Relaxed structures from a DFT study of CO2 adsorbed on fluorinated β-Ga2O3(010), with 2.9 terminal F and 8.7 bridging F per nm²

They can include metastable forms and reference structures, such as a clean host or a free molecule. Learned potentials proposed many of the starting structures, and made any amorphous part.

A slab (CF32Ga48O58), relaxed in r2SCAN+rVV10 with the first 48 atoms held:
139
Lattice="11.595 0 0 -2.9132 11.8541 0 0 0 27" pbc="T T F"
F 0.421 1.846 5.002
F 6.207 1.847 5.006
F 2.45 10.017 5.001
F 8.243 10.016 5
F 1.438 5.93 5.186
F 7.235 5.929 5.186
F 4.337 5.929 5.371
F 10.134 5.93 5.371
Ga 0.072 5.023 6.224
Ga 5.868 5.022 6.224
Ga 2.802 6.839 6.224
Ga 8.6 6.838 6.224
F 1.545 0.019 6.572
F 7.342 0.02 6.572
Ga 1.179 1.976 6.566
Ga 6.975 1.976 6.567
O 1.456 3.825 6.609
F 4.438 3.794 6.647
O 7.253 3.825 6.608
F 10.237 3.793 6.646
O 1.418 8.035 6.608
O 7.216 8.034 6.609
F -1.565 8.067 6.646
F 4.232 8.066 6.645
Ga 1.692 9.885 6.566
Ga 7.489 9.884 6.566
F 1.327 11.842 6.574
F 7.125 11.844 6.573
O 0.003 5.939 7.832
O 2.871 5.923 7.832
O 5.801 5.938 7.832
O 8.669 5.922 7.832
O 2.711 2.022 7.922
O 8.508 2.022 7.923
Ga 2.882 4.02 7.894
Ga 8.68 4.019 7.893
Ga -0.009 7.841 7.893
Ga 5.79 7.84 7.894
O 0.161 9.838 7.921
O 5.959 9.839 7.92
Ga 4.268 1.071 8.055
Ga 10.066 1.071 8.054
O 0.104 1.823 8.086
O 5.9 1.823 8.087
O 2.77 10.037 8.085
O 8.567 10.038 8.085
Ga -1.396 10.79 8.053
Ga 4.402 10.79 8.053
Ga -0.033 4.85 9.322
Ga 5.766 4.852 9.325
Ga 2.91 7.005 9.332
Ga 8.704 7.014 9.318
O 4.157 3.976 9.377
O 9.959 3.966 9.371
O -1.284 7.891 9.371
O 4.516 7.884 9.379
O 7.337 3.847 9.47
O 1.54 3.85 9.473
O 1.336 8.011 9.47
O 7.132 8.012 9.468
O 4.264 0.06 9.589
O 10.06 0.061 9.587
Ga 1.342 1.859 9.562
Ga 7.138 1.857 9.561
Ga 1.533 10.002 9.561
Ga 7.326 10.001 9.559
O -1.389 11.8 9.587
O 4.403 11.799 9.587
Ga 2.988 4.084 10.896
Ga 8.788 4.074 10.886
O 0.064 5.871 10.865
O 5.87 5.867 10.87
O 2.807 5.996 10.883
O 8.611 5.984 10.856
Ga -0.108 7.783 10.886
Ga 5.682 7.782 10.907
O 2.791 2.089 10.986
O 8.587 2.084 10.984
O 0.082 9.776 10.988
O 5.876 9.779 10.979
Ga 4.36 1.081 11.131
Ga 10.159 1.08 11.129
O 0.17 1.957 11.08
O 5.965 1.961 11.079
O 2.7 9.894 11.08
O 8.498 9.9 11.073
Ga -1.493 10.777 11.128
Ga 4.304 10.776 11.129
O 4.226 4.115 12.373
O 10.03 4.102 12.363
Ga 0.062 4.868 12.401
Ga 5.858 4.867 12.408
Ga 2.83 7.01 12.427
Ga 8.606 7.01 12.378
O 4.471 7.731 12.394
O -1.356 7.754 12.35
O 1.61 3.905 12.538
O 7.412 3.906 12.538
O 1.256 7.946 12.541
O 7.051 7.951 12.503
O 1.464 0.012 12.621
O 7.251 0.01 12.62
Ga 1.445 1.915 12.56
Ga 7.241 1.909 12.557
Ga 1.419 9.942 12.561
Ga 7.213 9.941 12.552
O 1.405 11.846 12.623
O 7.209 11.843 12.618
F -0.115 2.128 13.817
F 5.685 2.137 13.808
O 8.672 2.095 13.842
F 2.964 9.733 13.798
F 8.784 9.729 13.783
O 5.789 9.754 13.843
O 2.871 2.108 13.851
Ga 8.947 3.938 13.87
Ga 3.149 3.955 13.889
F 2.748 5.892 13.884
F 5.895 5.932 13.908
F 8.593 5.907 13.851
F 0.064 5.953 13.889
Ga -0.299 7.904 13.877
Ga 5.554 7.904 13.944
O -0.003 9.743 13.865
Ga 4.256 0.909 14.229
Ga 10.051 0.894 14.227
Ga -1.388 10.949 14.225
Ga 4.402 10.941 14.223
F 5.787 0.003 15.085
F 8.671 11.843 15.088
F 2.888 0.002 15.268
F 4.479 7.779 15.33
F 5.771 11.85 15.271
F 3.93 4.088 15.446
F -1.181 7.762 15.39
O 7.296 7.853 15.409
F 9.649 4.112 15.457
C 7.667 7.044 16.173
O 8.023 6.267 16.939
